Relaxed structures from a DFT study of NH3 adsorbed on bare β-Mo2N(001)

They can include metastable forms and reference structures, such as a clean host or a free molecule. Learned potentials proposed many of the starting structures, and made any amorphous part.

A slab (H3Mo64N33), relaxed in r2SCAN+rVV10 with the first 48 atoms held:
100
Lattice="12.0144 0 0 0 12.0144 0 0 0 23" pbc="T T F"
Mo 3.004 0 5
Mo 9.011 0 5
Mo 0 3.004 5
Mo 6.007 3.004 5
Mo 3.004 6.007 5
Mo 9.011 6.007 5
Mo 0 9.011 5
Mo 6.007 9.011 5
N 4.505 1.502 5.111
N 10.513 1.502 5.111
N 1.502 4.505 5.111
N 7.509 4.505 5.111
N 4.505 7.509 5.111
N 10.513 7.509 5.111
N 1.502 10.513 5.111
N 7.509 10.513 5.111
Mo 0 0 5.221
Mo 6.007 0 5.221
Mo 3.004 3.004 5.221
Mo 9.011 3.004 5.221
Mo 0 6.007 5.221
Mo 6.007 6.007 5.221
Mo 3.004 9.011 5.221
Mo 9.011 9.011 5.221
Mo 1.502 1.502 6.975
Mo 7.509 1.502 6.975
Mo 4.505 4.505 6.975
Mo 10.513 4.505 6.975
Mo 1.502 7.509 6.975
Mo 7.509 7.509 6.975
Mo 4.505 10.513 6.975
Mo 10.513 10.513 6.975
N 3.004 0 7.085
N 9.011 0 7.085
N 0 3.004 7.085
N 6.007 3.004 7.085
N 3.004 6.007 7.085
N 9.011 6.007 7.085
N 0 9.011 7.085
N 6.007 9.011 7.085
Mo 4.505 1.502 7.196
Mo 10.513 1.502 7.196
Mo 1.502 4.505 7.196
Mo 7.509 4.505 7.196
Mo 4.505 7.509 7.196
Mo 10.513 7.509 7.196
Mo 1.502 10.513 7.196
Mo 7.509 10.513 7.196
N 4.506 10.513 9.028
N 1.504 1.5 9.083
N 7.504 1.497 9.081
N 4.505 4.505 9.078
N 10.513 4.506 9.086
N 1.507 7.515 9.08
N 7.507 7.511 9.082
N 10.513 10.513 9.077
Mo 0.001 0.004 9.185
Mo 2.999 3.002 9.185
Mo 9.005 2.998 9.191
Mo 0.007 6.014 9.191
Mo 6.011 6.008 9.184
Mo 3.02 9.028 9.174
Mo 9.01 9.007 9.184
Mo 5.991 11.999 9.175
Mo 9.012 0.001 9.304
Mo 0 3.004 9.309
Mo 6.008 3.005 9.305
Mo 3.003 6.006 9.305
Mo 9.011 6.007 9.309
Mo -0.001 9.01 9.305
Mo 5.995 9.022 9.32
Mo 3.014 12.004 9.32
Mo 4.516 1.52 10.968
Mo 10.519 1.501 10.97
Mo 1.503 4.499 10.97
Mo 7.508 4.512 10.97
Mo 4.495 7.491 10.969
Mo 10.505 7.511 10.97
Mo 1.484 10.502 10.968
Mo 7.527 10.523 10.968
Mo 1.513 1.49 11.072
Mo 7.538 1.53 11.069
Mo 4.505 4.507 11.067
Mo 10.513 4.505 11.072
Mo 1.473 7.48 11.069
Mo 7.495 7.522 11.071
Mo 4.503 10.515 11.12
Mo 10.511 10.513 11.067
N 6.023 0.014 11.319
N 2.99 8.995 11.317
N 12.012 0 11.365
N 3.003 3.005 11.365
N 9.022 3.015 11.379
N 6.008 6.006 11.365
N 12.003 5.996 11.379
N 9.012 9.01 11.365
N 4.469 10.544 13.388
H 4.147 9.651 13.749
H 3.843 11.264 13.733
H 5.393 10.725 13.766

A slab (H3Mo64N33), relaxed in r2SCAN+rVV10 with the first 48 atoms held:
100
Lattice="12.0144 0 0 0 12.0144 0 0 0 23" pbc="T T F"
Mo 3.004 0 5
Mo 9.011 0 5
Mo 0 3.004 5
Mo 6.007 3.004 5
Mo 3.004 6.007 5
Mo 9.011 6.007 5
Mo 0 9.011 5
Mo 6.007 9.011 5
N 4.505 1.502 5.111
N 10.513 1.502 5.111
N 1.502 4.505 5.111
N 7.509 4.505 5.111
N 4.505 7.509 5.111
N 10.513 7.509 5.111
N 1.502 10.513 5.111
N 7.509 10.513 5.111
Mo 0 0 5.221
Mo 6.007 0 5.221
Mo 3.004 3.004 5.221
Mo 9.011 3.004 5.221
Mo 0 6.007 5.221
Mo 6.007 6.007 5.221
Mo 3.004 9.011 5.221
Mo 9.011 9.011 5.221
Mo 1.502 1.502 6.975
Mo 7.509 1.502 6.975
Mo 4.505 4.505 6.975
Mo 10.513 4.505 6.975
Mo 1.502 7.509 6.975
Mo 7.509 7.509 6.975
Mo 4.505 10.513 6.975
Mo 10.513 10.513 6.975
N 3.004 0 7.085
N 9.011 0 7.085
N 0 3.004 7.085
N 6.007 3.004 7.085
N 3.004 6.007 7.085
N 9.011 6.007 7.085
N 0 9.011 7.085
N 6.007 9.011 7.085
Mo 4.505 1.502 7.196
Mo 10.513 1.502 7.196
Mo 1.502 4.505 7.196
Mo 7.509 4.505 7.196
Mo 4.505 7.509 7.196
Mo 10.513 7.509 7.196
Mo 1.502 10.513 7.196
Mo 7.509 10.513 7.196
N 1.506 1.501 9.077
N 7.505 1.503 9.077
N 4.506 4.501 9.077
N 10.511 4.505 9.08
N 1.502 7.511 9.08
N 7.509 7.507 9.08
N 4.505 10.517 9.077
N 10.515 10.512 9.08
Mo 6.003 0.004 9.192
Mo 3.008 2.999 9.192
Mo 9.009 3.004 9.182
Mo 6.008 6.006 9.182
Mo 12.01 6.011 9.183
Mo 3.002 9.013 9.182
Mo 9.015 9.007 9.183
Mo 0.003 12.013 9.182
Mo 3.004 0 9.314
Mo 0.002 3.009 9.304
Mo 6.008 3.004 9.316
Mo 2.999 6.006 9.303
Mo 9.009 6.006 9.309
Mo 0.002 9.013 9.309
Mo 6.013 9.013 9.304
Mo 9.009 12.009 9.303
Mo 4.509 1.505 11.03
Mo 10.514 1.501 10.97
Mo 1.495 4.513 10.977
Mo 7.505 4.501 10.972
Mo 4.506 7.51 10.97
Mo 10.513 7.509 10.976
Mo 1.506 10.517 10.971
Mo 7.516 10.506 10.977
Mo 1.469 1.508 11.064
Mo 7.544 1.494 11.063
Mo 4.498 4.54 11.064
Mo 10.514 4.501 11.069
Mo 1.507 7.507 11.069
Mo 7.505 7.51 11.069
Mo 4.511 10.479 11.063
Mo 10.51 10.518 11.069
N 2.981 3.025 11.345
N 6.029 11.991 11.345
N 9.017 3.006 11.369
N 6.01 6.013 11.368
N 12.009 6.013 11.365
N 3.001 9.007 11.369
N 9.017 9.005 11.364
N 12.011 12.011 11.369
N 4.548 1.543 13.298
H 5.227 2.225 13.623
H 4.809 0.633 13.664
H 3.638 1.796 13.67

A slab (H3Mo64N33), relaxed in r2SCAN+rVV10 with the first 48 atoms held:
100
Lattice="12.0144 0 0 0 12.0144 0 0 0 23" pbc="T T F"
Mo 3.004 0 5
Mo 9.011 0 5
Mo 0 3.004 5
Mo 6.007 3.004 5
Mo 3.004 6.007 5
Mo 9.011 6.007 5
Mo 0 9.011 5
Mo 6.007 9.011 5
N 4.505 1.502 5.111
N 10.513 1.502 5.111
N 1.502 4.505 5.111
N 7.509 4.505 5.111
N 4.505 7.509 5.111
N 10.513 7.509 5.111
N 1.502 10.513 5.111
N 7.509 10.513 5.111
Mo 0 0 5.221
Mo 6.007 0 5.221
Mo 3.004 3.004 5.221
Mo 9.011 3.004 5.221
Mo 0 6.007 5.221
Mo 6.007 6.007 5.221
Mo 3.004 9.011 5.221
Mo 9.011 9.011 5.221
Mo 1.502 1.502 6.975
Mo 7.509 1.502 6.975
Mo 4.505 4.505 6.975
Mo 10.513 4.505 6.975
Mo 1.502 7.509 6.975
Mo 7.509 7.509 6.975
Mo 4.505 10.513 6.975
Mo 10.513 10.513 6.975
N 3.004 0 7.085
N 9.011 0 7.085
N 0 3.004 7.085
N 6.007 3.004 7.085
N 3.004 6.007 7.085
N 9.011 6.007 7.085
N 0 9.011 7.085
N 6.007 9.011 7.085
Mo 4.505 1.502 7.196
Mo 10.513 1.502 7.196
Mo 1.502 4.505 7.196
Mo 7.509 4.505 7.196
Mo 4.505 7.509 7.196
Mo 10.513 7.509 7.196
Mo 1.502 10.513 7.196
Mo 7.509 10.513 7.196
N 1.506 1.501 9.077
N 7.505 1.503 9.077
N 4.507 4.501 9.077
N 10.511 4.505 9.08
N 1.502 7.511 9.08
N 7.509 7.507 9.08
N 4.505 10.517 9.077
N 10.515 10.512 9.08
Mo 0.003 -0.001 9.182
Mo 6.002 0.005 9.193
Mo 3.008 2.999 9.191
Mo 9.009 3.004 9.182
Mo 6.008 6.005 9.182
Mo 12.01 6.012 9.183
Mo 3.003 9.013 9.182
Mo 9.014 9.007 9.183
Mo 3.005 0 9.315
Mo 0.003 3.009 9.304
Mo 6.007 3.003 9.315
Mo 2.998 6.005 9.303
Mo 9.009 6.005 9.309
Mo 0.002 9.012 9.309
Mo 6.013 9.013 9.304
Mo 9.009 12.009 9.303
Mo 4.508 1.507 11.031
Mo 10.514 1.502 10.97
Mo 1.494 4.513 10.978
Mo 7.506 4.502 10.972
Mo 4.505 7.51 10.97
Mo 10.512 7.509 10.977
Mo 1.506 10.516 10.97
Mo 7.515 10.507 10.978
Mo 1.468 1.505 11.064
Mo 7.545 1.492 11.063
Mo 4.5 4.54 11.063
Mo 10.514 4.5 11.07
Mo 1.507 7.506 11.069
Mo 7.505 7.509 11.07
Mo 4.512 10.478 11.064
Mo 10.511 10.517 11.07
N 2.978 3.027 11.342
N 6.027 11.993 11.347
N 9.016 3.006 11.369
N 6.01 6.013 11.37
N 12.008 6.014 11.364
N 3 9.006 11.369
N 9.016 9.005 11.364
N 12.009 12.011 11.37
N 4.532 1.551 13.3
H 3.681 1.984 13.644
H 5.323 2.094 13.633
H 4.602 0.616 13.687

A slab (H3Mo64N33), relaxed in rev-vdW-DF2 with the first 48 atoms held:
100
Lattice="12.0456 0 0 0 12.0456 0 0 0 23.0598" pbc="T T F"
Mo 3.012 0 5.013
Mo 9.034 0 5.013
Mo 0 3.012 5.013
Mo 6.023 3.012 5.013
Mo 3.012 6.023 5.013
Mo 9.034 6.023 5.013
Mo 0 9.034 5.013
Mo 6.023 9.034 5.013
N 4.517 1.506 5.124
N 10.54 1.506 5.124
N 1.506 4.517 5.124
N 7.529 4.517 5.124
N 4.517 7.529 5.124
N 10.54 7.529 5.124
N 1.506 10.54 5.124
N 7.529 10.54 5.124
Mo 0 0 5.235
Mo 6.023 0 5.235
Mo 3.012 3.012 5.235
Mo 9.034 3.012 5.235
Mo 0 6.023 5.235
Mo 6.023 6.023 5.235
Mo 3.012 9.034 5.235
Mo 9.034 9.034 5.235
Mo 1.506 1.506 6.993
Mo 7.529 1.506 6.993
Mo 4.517 4.517 6.993
Mo 10.54 4.517 6.993
Mo 1.506 7.529 6.993
Mo 7.529 7.529 6.993
Mo 4.517 10.54 6.993
Mo 10.54 10.54 6.993
N 3.012 0 7.103
N 9.034 0 7.103
N 0 3.012 7.103
N 6.023 3.012 7.103
N 3.012 6.023 7.103
N 9.034 6.023 7.103
N 0 9.034 7.103
N 6.023 9.034 7.103
Mo 4.517 1.506 7.215
Mo 10.54 1.506 7.215
Mo 1.506 4.517 7.215
Mo 7.529 4.517 7.215
Mo 4.517 7.529 7.215
Mo 10.54 7.529 7.215
Mo 1.506 10.54 7.215
Mo 7.529 10.54 7.215
N 1.508 1.504 9.109
N 7.524 1.502 9.107
N 4.517 4.517 9.104
N 10.54 4.518 9.11
N 1.51 7.533 9.106
N 7.527 7.531 9.109
N 4.517 10.54 9.056
N 10.54 10.54 9.103
Mo 0.001 0.004 9.207
Mo 3.007 3.01 9.207
Mo 9.03 3.007 9.212
Mo 0.006 6.028 9.213
Mo 6.027 6.024 9.207
Mo 3.025 9.048 9.196
Mo 9.033 9.03 9.207
Mo 6.008 12.031 9.201
Mo 9.035 0 9.325
Mo 0 3.011 9.329
Mo 6.023 3.012 9.325
Mo 3.012 6.023 9.325
Mo 9.034 6.023 9.329
Mo 0 9.035 9.325
Mo 6.013 9.044 9.34
Mo 3.021 12.036 9.34
Mo 4.526 1.525 11.007
Mo 10.545 1.506 11.01
Mo 1.506 4.512 11.01
Mo 7.529 4.522 11.01
Mo 4.51 7.512 11.008
Mo 10.535 7.529 11.01
Mo 1.49 10.533 11.008
Mo 7.548 10.548 11.007
Mo 1.515 1.496 11.105
Mo 7.55 1.527 11.103
Mo 4.517 4.518 11.1
Mo 10.539 4.516 11.104
Mo 1.481 7.504 11.102
Mo 7.519 7.538 11.105
Mo 10.54 10.54 11.1
Mo 4.518 10.542 11.152
N 6.036 0.012 11.344
N 2.999 9.02 11.336
N 12.043 0 11.384
N 3.011 3.014 11.384
N 9.042 3.019 11.396
N 6.024 6.021 11.384
N 12.036 6.013 11.396
N 9.037 9.033 11.384
N 4.487 10.534 13.422
H 3.892 9.766 13.752
H 5.424 10.401 13.814
H 4.107 11.41 13.793

A slab (H3Mo64N33), relaxed in vdW-DF2 with the first 48 atoms held:
100
Lattice="12.3616 0 0 0 12.3616 0 0 0 23.6647" pbc="T T F"
Mo 3.091 0 5.145
Mo 9.271 0 5.145
Mo 0 3.091 5.145
Mo 6.181 3.091 5.145
Mo 3.091 6.181 5.145
Mo 9.271 6.181 5.145
Mo 0 9.271 5.145
Mo 6.181 9.271 5.145
N 4.635 1.545 5.259
N 10.817 1.545 5.259
N 1.545 4.635 5.259
N 7.726 4.635 5.259
N 4.635 7.726 5.259
N 10.817 7.726 5.259
N 1.545 10.817 5.259
N 7.726 10.817 5.259
Mo 0 0 5.372
Mo 6.181 0 5.372
Mo 3.091 3.091 5.372
Mo 9.271 3.091 5.372
Mo 0 6.181 5.372
Mo 6.181 6.181 5.372
Mo 3.091 9.271 5.372
Mo 9.271 9.271 5.372
Mo 1.545 1.545 7.177
Mo 7.726 1.545 7.177
Mo 4.635 4.635 7.177
Mo 10.817 4.635 7.177
Mo 1.545 7.726 7.177
Mo 7.726 7.726 7.177
Mo 4.635 10.817 7.177
Mo 10.817 10.817 7.177
N 3.091 0 7.29
N 9.271 0 7.29
N 0 3.091 7.29
N 6.181 3.091 7.29
N 3.091 6.181 7.29
N 9.271 6.181 7.29
N 0 9.271 7.29
N 6.181 9.271 7.29
Mo 4.635 1.545 7.404
Mo 10.817 1.545 7.404
Mo 1.545 4.635 7.404
Mo 7.726 4.635 7.404
Mo 4.635 7.726 7.404
Mo 10.817 7.726 7.404
Mo 1.545 10.817 7.404
Mo 7.726 10.817 7.404
N 4.636 10.817 9.301
N 1.548 1.542 9.363
N 7.718 1.537 9.36
N 4.635 4.636 9.356
N 10.816 4.635 9.368
N 1.553 7.734 9.362
N 7.723 7.729 9.363
N 10.816 10.816 9.356
Mo 6.162 12.343 9.447
Mo 0.003 0.005 9.459
Mo 3.086 3.088 9.459
Mo 9.263 3.083 9.467
Mo 0.006 6.187 9.466
Mo 6.185 6.183 9.458
Mo 3.111 9.292 9.453
Mo 9.269 9.267 9.459
Mo 9.272 0.002 9.614
Mo 0 3.091 9.62
Mo 6.183 3.092 9.615
Mo 3.088 6.179 9.615
Mo 9.272 6.181 9.62
Mo 6.169 9.282 9.633
Mo 12.359 9.268 9.615
Mo 3.101 12.351 9.633
Mo 10.825 1.542 11.319
Mo 4.649 1.564 11.318
Mo 1.547 4.627 11.319
Mo 7.724 4.644 11.318
Mo 4.623 7.703 11.318
Mo 10.809 7.728 11.319
Mo 1.522 10.803 11.317
Mo 7.745 10.83 11.318
Mo 1.559 1.534 11.415
Mo 7.765 1.585 11.412
Mo 4.636 4.635 11.408
Mo 10.817 4.636 11.416
Mo 1.51 7.691 11.412
Mo 7.714 7.74 11.414
Mo 10.814 10.816 11.407
Mo 4.629 10.815 11.46
N 6.201 0.018 11.634
N 3.071 9.249 11.644
N 12.359 0 11.691
N 3.091 3.093 11.692
N 9.287 3.107 11.711
N 6.182 6.179 11.691
N 12.348 6.167 11.71
N 9.273 9.27 11.692
N 4.628 10.85 13.799
H 5.447 11.354 14.141
H 4.652 9.91 14.192
H 3.801 11.318 14.167

A slab (H3Mo64N33), relaxed in RPBE with the first 48 atoms held:
100
Lattice="12.137 0 0 0 12.137 0 0 0 23.2346" pbc="T T F"
Mo 3.035 0 5.051
Mo 9.103 0 5.051
Mo 0 3.035 5.051
Mo 6.068 3.035 5.051
Mo 3.035 6.068 5.051
Mo 9.103 6.068 5.051
Mo 0 9.103 5.051
Mo 6.068 9.103 5.051
N 4.551 1.517 5.163
N 10.62 1.517 5.163
N 1.517 4.551 5.163
N 7.586 4.551 5.163
N 4.551 7.586 5.163
N 10.62 7.586 5.163
N 1.517 10.62 5.163
N 7.586 10.62 5.163
Mo 0 0 5.274
Mo 6.068 0 5.274
Mo 3.035 3.035 5.274
Mo 9.103 3.035 5.274
Mo 0 6.068 5.274
Mo 6.068 6.068 5.274
Mo 3.035 9.103 5.274
Mo 9.103 9.103 5.274
Mo 1.517 1.517 7.046
Mo 7.586 1.517 7.046
Mo 4.551 4.551 7.046
Mo 10.62 4.551 7.046
Mo 1.517 7.586 7.046
Mo 7.586 7.586 7.046
Mo 4.551 10.62 7.046
Mo 10.62 10.62 7.046
N 3.035 0 7.157
N 9.103 0 7.157
N 0 3.035 7.157
N 6.068 3.035 7.157
N 3.035 6.068 7.157
N 9.103 6.068 7.157
N 0 9.103 7.157
N 6.068 9.103 7.157
Mo 4.551 1.517 7.269
Mo 10.62 1.517 7.269
Mo 1.517 4.551 7.269
Mo 7.586 4.551 7.269
Mo 4.551 7.586 7.269
Mo 10.62 7.586 7.269
Mo 1.517 10.62 7.269
Mo 7.586 10.62 7.269
N 4.551 10.62 9.135
N 1.519 1.515 9.183
N 7.582 1.514 9.179
N 4.551 4.551 9.177
N 10.62 4.552 9.184
N 1.521 7.589 9.178
N 7.584 7.588 9.182
N 10.62 10.62 9.177
Mo 0.001 0.005 9.296
Mo 3.03 3.034 9.296
Mo 9.098 3.03 9.299
Mo 0.005 6.074 9.299
Mo 6.073 6.069 9.296
Mo 3.05 9.119 9.288
Mo 9.102 9.098 9.295
Mo 6.051 12.121 9.29
Mo 9.105 0.002 9.399
Mo 0 3.034 9.405
Mo 6.07 3.036 9.399
Mo 3.033 6.067 9.399
Mo 9.103 6.069 9.405
Mo 6.058 9.113 9.418
Mo 12.135 9.102 9.399
Mo 3.044 12.127 9.417
Mo 4.56 1.536 11.089
Mo 10.626 1.516 11.093
Mo 1.519 4.545 11.092
Mo 7.584 4.557 11.092
Mo 4.544 7.568 11.09
Mo 10.614 7.587 11.092
Mo 1.5 10.612 11.09
Mo 7.605 10.628 11.09
Mo 1.528 1.506 11.184
Mo 7.611 1.542 11.179
Mo 4.551 4.552 11.178
Mo 10.62 4.551 11.183
Mo 1.491 7.559 11.179
Mo 7.575 7.596 11.183
Mo 4.55 10.623 11.242
Mo 10.62 10.62 11.178
N 6.086 0.015 11.449
N 3.018 9.085 11.446
N 12.135 0 11.494
N 3.034 3.037 11.495
N 9.111 3.043 11.503
N 6.069 6.067 11.494
N 12.127 6.058 11.503
N 9.105 9.102 11.494
N 4.513 10.637 13.569
H 4.08 9.782 13.925
H 3.972 11.428 13.924
H 5.453 10.7 13.966
